Relaxed crystal structures

Sr2MnWO6 (I4/m), relaxed in r2SCAN+U:
{"group": "I4/m", "cell": {"a": 5.636, "c": 8.147}, "sites": [["Sr", "4d", 0, 0.5, 0.25], ["Mn", "2a", 0, 0, 0], ["W", "2b", 0, 0, 0.5], ["O", "4e", 0, 0, 0.2638], ["O", "8h", 0.3159, 0.2135, 0]]}

La2MnGeO6 (R-3), relaxed in r2SCAN+U:
{"group": "R-3", "cell": {"a": 5.639, "c": 13.422}, "sites": [["La", "6c", 0, 0, 0.2522], ["Mn", "3a", 0, 0, 0], ["Ge", "3b", 0, 0, 0.5], ["O", "18f", 0.1053, 0.3585, 0.086]]}

La2MnSiO6 (R-3), relaxed in r2SCAN+U:
{"group": "R-3", "cell": {"a": 5.521, "c": 13.239}, "sites": [["La", "6c", 0, 0, 0.2513], ["Mn", "3a", 0, 0, 0], ["Si", "3b", 0, 0, 0.5], ["O", "18f", 0.1238, 0.3659, 0.0888]]}

La2MnVO6 (R-3), relaxed in r2SCAN+U:
{"group": "R-3", "cell": {"a": 5.67, "c": 13.356}, "sites": [["La", "6c", 0, 0, 0.2515], ["Mn", "3a", 0, 0, 0], ["V", "3b", 0, 0, 0.5], ["O", "18f", 0.0961, 0.3505, 0.086]]}

La2MnVO6 (C2/m), relaxed in r2SCAN+U:
{"group": "I2/m", "cell": {"a": 5.675, "b": 5.614, "c": 7.824, "beta": 89.84}, "sites": [["La", "4i", 0.4852, 0, 0.2498], ["Mn", "2a", 0, 0, 0], ["V", "2c", 0, 0, 0.5], ["O", "4i", -0.0912, 0, 0.268], ["O", "8j", 0.2602, 0.2567, 0.0533]]}

Sr2MnMoO6 (R-3), relaxed in r2SCAN+U:
{"group": "R-3", "cell": {"a": 5.696, "c": 13.712}, "sites": [["Sr", "6c", 0, 0, 0.2504], ["Mn", "3a", 0, 0, 0], ["Mo", "3b", 0, 0, 0.5], ["O", "18f", 0.1197, 0.3545, 0.0866]]}

Sr2MnReO6 (R-3), relaxed in r2SCAN+U:
{"group": "R-3", "cell": {"a": 5.696, "c": 13.631}, "sites": [["Sr", "6c", 0, 0, 0.2505], ["Mn", "3a", 0, 0, 0], ["Re", "3b", 0, 0, 0.5], ["O", "18f", 0.1215, 0.353, 0.0871]]}

ZnMnTiO4 (Imma), relaxed in r2SCAN+U:
{"group": "Imma", "cell": {"a": 6.039, "b": 5.938, "c": 8.744}, "sites": [["Zn", "4e", 0, 0.25, 0.1107], ["Mn", "4b", 0, 0, 0.5], ["Ti", "4d", 0.25, 0.25, 0.75], ["O", "8h", 0, -0.0256, 0.2479], ["O", "8i", 0.2548, 0.25, -0.0284]]}
